Relaxed surfaces of SiCu8 (I4/mmm)

Miller indices refer to the conventional cell with roughly a = 7.6 Å, c = 3.6 Å. A slab's termination, or an adsorbate's site, needn't be the most stable one. Unless it was free, the lattice is the bulk crystal's, which may come from another functional.

A (301) slab (40 Cu and 5 Si atoms), relaxed in r2SCAN:
45
Lattice="7.5443 0 0 3.7721 6.6377 0 0 0 22.4371" pbc="T T F"
Cu 2.529 1.475 7.075
Cu 5.016 1.475 7.075
Si 3.772 3.644 7.061
Cu 6.266 3.658 7.109
Cu 8.822 3.658 7.109
Cu 5.016 5.854 7.09
Cu 7.544 5.871 7.131
Cu 10.073 5.854 7.09
Cu 7.544 1.427 7.159
Cu 2.492 0.015 9.133
Cu 5.052 0.015 9.133
Cu 3.772 2.235 9.156
Cu 6.292 2.22 9.172
Cu 8.797 2.22 9.172
Cu 2.541 4.443 9.161
Cu 5.003 4.443 9.161
Cu 7.544 4.425 9.163
Si 3.772 6.618 9.16
Cu 1.247 0.791 11.209
Cu 3.772 0.772 11.191
Cu 6.297 0.791 11.209
Cu 2.501 2.996 11.219
Cu 5.043 2.996 11.219
Si 7.544 2.996 11.219
Cu 3.772 5.22 11.246
Cu 6.297 5.201 11.228
Cu 8.791 5.201 11.228
Cu 2.541 1.55 13.277
Cu 5.003 1.55 13.277
Cu 7.544 1.568 13.274
Cu 3.772 3.757 13.281
Cu 6.292 3.772 13.265
Cu 8.797 3.772 13.265
Cu 5.052 5.977 13.304
Si 7.544 6.012 13.277
Cu 10.037 5.977 13.304
Cu 2.529 0.138 15.347
Cu 5.016 0.138 15.347
Cu 7.544 0.121 15.306
Cu 6.266 2.334 15.328
Cu 8.822 2.334 15.328
Cu 7.544 4.565 15.278
Si 3.772 2.348 15.376
Cu 5.016 4.517 15.362
Cu 10.073 4.517 15.362

A (301) slab with H added as an adsorbate (40 Cu, 1 H and 5 Si atoms), relaxed in r2SCAN with the first 27 atoms held:
46
Lattice="7.5443 0 0 3.7721 6.6377 0 0 0 22.4371" pbc="T T F"
Cu 2.529 1.475 5.825
Cu 5.016 1.475 5.825
Si 3.772 3.644 5.811
Cu 5.016 5.854 5.84
Cu 10.073 5.854 5.84
Cu 7.544 1.427 5.909
Cu 6.266 3.658 5.859
Cu 8.822 3.658 5.859
Cu 7.544 5.871 5.881
Cu 2.492 0.015 7.883
Cu 5.052 0.015 7.883
Cu 3.772 2.235 7.906
Cu 6.292 2.22 7.922
Cu 8.797 2.22 7.922
Cu 2.541 4.443 7.911
Cu 5.003 4.443 7.911
Cu 7.544 4.425 7.913
Si 3.772 6.618 7.91
Cu 3.772 0.772 9.941
Cu 1.247 0.791 9.959
Cu 6.297 0.791 9.959
Cu 2.501 2.996 9.969
Cu 5.043 2.996 9.969
Si 7.544 2.996 9.969
Cu 3.772 5.22 9.996
Cu 6.297 5.201 9.978
Cu 8.791 5.201 9.978
Cu 7.544 1.571 12.012
Cu 3.772 3.761 12.013
Cu 6.299 3.784 12.035
Cu 8.79 3.784 12.035
Si 7.544 6.005 11.964
Cu 2.546 1.533 12.058
Cu 4.998 1.533 12.058
Cu 5.063 5.987 12.07
Cu 10.025 5.987 12.07
Cu 7.544 0.135 14.049
Cu 6.267 2.334 14.074
Cu 8.822 2.334 14.074
Si 3.772 2.395 14.112
Cu 5.003 4.518 14.112
Cu 10.086 4.518 14.112
Cu 7.544 4.571 14.072
Cu 2.534 0.139 14.165
Cu 5.01 0.139 14.165
H 7.544 5.943 15.073

A (301) slab with H added as an adsorbate (40 Cu, 1 H and 5 Si atoms), relaxed in r2SCAN with the first 27 atoms held:
46
Lattice="7.5443 0 0 3.7721 6.6377 0 0 0 22.4371" pbc="T T F"
Cu 2.529 1.475 5.825
Cu 5.016 1.475 5.825
Si 3.772 3.644 5.811
Cu 5.016 5.854 5.84
Cu 10.073 5.854 5.84
Cu 7.544 1.427 5.909
Cu 6.266 3.658 5.859
Cu 8.822 3.658 5.859
Cu 7.544 5.871 5.881
Cu 2.492 0.015 7.883
Cu 5.052 0.015 7.883
Cu 3.772 2.235 7.906
Cu 6.292 2.22 7.922
Cu 8.797 2.22 7.922
Cu 2.541 4.443 7.911
Cu 5.003 4.443 7.911
Cu 7.544 4.425 7.913
Si 3.772 6.618 7.91
Cu 3.772 0.772 9.941
Cu 1.247 0.791 9.959
Cu 6.297 0.791 9.959
Cu 2.501 2.996 9.969
Cu 5.043 2.996 9.969
Si 7.544 2.996 9.969
Cu 3.772 5.22 9.996
Cu 6.297 5.201 9.978
Cu 8.791 5.201 9.978
Cu 2.546 1.556 12.005
Cu 7.554 1.557 12.036
Cu 6.303 3.77 12.002
Cu 8.813 3.788 12.029
Cu 10.052 5.983 12.03
Cu 5.013 1.537 12.057
Cu 3.774 3.766 12.052
Cu 5.057 5.983 12.065
Si 7.579 6.012 12.051
Cu 7.544 4.561 14.031
Cu 7.557 0.121 14.108
Cu 2.551 0.15 14.079
Cu 8.841 2.338 14.069
Si 3.781 2.355 14.131
Cu 6.288 2.361 14.076
Cu 5.045 4.519 14.108
Cu 5.04 0.153 14.18
Cu 10.094 4.523 14.189
H 10.073 6.019 15.05

A (301) slab with S added as an adsorbate (40 Cu, 1 S and 5 Si atoms), relaxed in r2SCAN with the first 27 atoms held:
46
Lattice="7.5443 0 0 3.7721 6.6377 0 0 0 22.4371" pbc="T T F"
Cu 2.529 1.475 5.825
Cu 5.016 1.475 5.825
Si 3.772 3.644 5.811
Cu 5.016 5.854 5.84
Cu 10.073 5.854 5.84
Cu 7.544 1.427 5.909
Cu 6.266 3.658 5.859
Cu 8.822 3.658 5.859
Cu 7.544 5.871 5.881
Cu 2.492 0.015 7.883
Cu 5.052 0.015 7.883
Cu 3.772 2.235 7.906
Cu 6.292 2.22 7.922
Cu 8.797 2.22 7.922
Cu 2.541 4.443 7.911
Cu 5.003 4.443 7.911
Cu 7.544 4.425 7.913
Si 3.772 6.618 7.91
Cu 3.772 0.772 9.941
Cu 1.247 0.791 9.959
Cu 6.297 0.791 9.959
Cu 2.501 2.996 9.969
Cu 5.043 2.996 9.969
Si 7.544 2.996 9.969
Cu 3.772 5.22 9.996
Cu 6.297 5.201 9.978
Cu 8.791 5.201 9.978
Cu 2.547 1.547 12.024
Cu 7.548 1.564 12.022
Cu 3.762 3.769 12.046
Cu 6.32 3.787 12.025
Cu 8.808 3.773 12.028
Si 7.557 5.995 12.011
Cu 5.011 1.514 12.051
Cu 5.051 5.981 12.052
Cu 10.035 5.97 12.071
Cu 2.544 0.141 14.087
Cu 7.575 0.125 14.061
Cu 6.301 2.346 14.054
Cu 8.85 2.306 14.074
Si 3.82 2.368 14.081
Cu 5.048 4.526 14.089
Cu 7.535 4.54 14.08
Cu 5.033 0.237 14.212
Cu 2.62 4.457 14.231
S 8.787 5.288 15.749

A (301) slab with S added as an adsorbate (40 Cu, 1 S and 5 Si atoms), relaxed in r2SCAN with the first 27 atoms held:
46
Lattice="7.5443 0 0 3.7721 6.6377 0 0 0 22.4371" pbc="T T F"
Cu 2.529 1.475 5.825
Cu 5.016 1.475 5.825
Si 3.772 3.644 5.811
Cu 5.016 5.854 5.84
Cu 10.073 5.854 5.84
Cu 7.544 1.427 5.909
Cu 6.266 3.658 5.859
Cu 8.822 3.658 5.859
Cu 7.544 5.871 5.881
Cu 2.492 0.015 7.883
Cu 5.052 0.015 7.883
Cu 3.772 2.235 7.906
Cu 6.292 2.22 7.922
Cu 8.797 2.22 7.922
Cu 2.541 4.443 7.911
Cu 5.003 4.443 7.911
Cu 7.544 4.425 7.913
Si 3.772 6.618 7.91
Cu 3.772 0.772 9.941
Cu 1.247 0.791 9.959
Cu 6.297 0.791 9.959
Cu 2.501 2.996 9.969
Cu 5.043 2.996 9.969
Si 7.544 2.996 9.969
Cu 3.772 5.22 9.996
Cu 6.297 5.201 9.978
Cu 8.791 5.201 9.978
Cu 2.547 1.524 12.038
Cu 5.023 1.547 11.983
Cu 7.553 1.543 12.025
Cu 3.789 3.763 12.04
Cu 6.292 3.781 12.023
Cu 8.8 3.773 12.027
Si 7.519 6.002 12.036
Cu 5.051 5.974 12.084
Cu 10.053 5.98 12.058
Cu 5.017 0.142 14.047
Cu 6.264 2.315 14.04
Cu 7.545 4.56 14.041
Cu 7.51 0.143 14.148
Si 3.773 2.347 14.059
Cu 8.809 2.367 14.074
Cu 10.052 4.519 14.123
Cu 2.574 0.207 14.195
Cu 4.991 4.422 14.227
S 5.041 6.003 15.761

A (301) slab with S added as an adsorbate (40 Cu, 1 S and 5 Si atoms), relaxed in r2SCAN with the first 27 atoms held:
46
Lattice="7.5443 0 0 3.7721 6.6377 0 0 0 22.4371" pbc="T T F"
Cu 2.529 1.475 5.825
Cu 5.016 1.475 5.825
Si 3.772 3.644 5.811
Cu 5.016 5.854 5.84
Cu 10.073 5.854 5.84
Cu 7.544 1.427 5.909
Cu 6.266 3.658 5.859
Cu 8.822 3.658 5.859
Cu 7.544 5.871 5.881
Cu 2.492 0.015 7.883
Cu 5.052 0.015 7.883
Cu 3.772 2.235 7.906
Cu 6.292 2.22 7.922
Cu 8.797 2.22 7.922
Cu 2.541 4.443 7.911
Cu 5.003 4.443 7.911
Cu 7.544 4.425 7.913
Si 3.772 6.618 7.91
Cu 3.772 0.772 9.941
Cu 1.247 0.791 9.959
Cu 6.297 0.791 9.959
Cu 2.501 2.996 9.969
Cu 5.043 2.996 9.969
Si 7.544 2.996 9.969
Cu 3.772 5.22 9.996
Cu 6.297 5.201 9.978
Cu 8.791 5.201 9.978
Cu 7.544 1.57 12.01
Cu 3.772 3.779 12.019
Cu 6.294 3.777 12.02
Cu 8.794 3.777 12.02
Si 7.544 5.989 12.005
Cu 2.55 1.52 12.07
Cu 4.994 1.52 12.07
Cu 5.066 5.988 12.071
Cu 10.022 5.988 12.071
Cu 7.544 0.137 14.042
Cu 6.26 2.318 14.061
Cu 8.829 2.318 14.061
Si 3.772 2.424 14.087
Cu 5.007 4.526 14.133
Cu 7.544 4.477 14.056
Cu 10.082 4.526 14.133
Cu 2.518 0.161 14.215
Cu 5.026 0.161 14.215
S 7.544 5.788 15.799
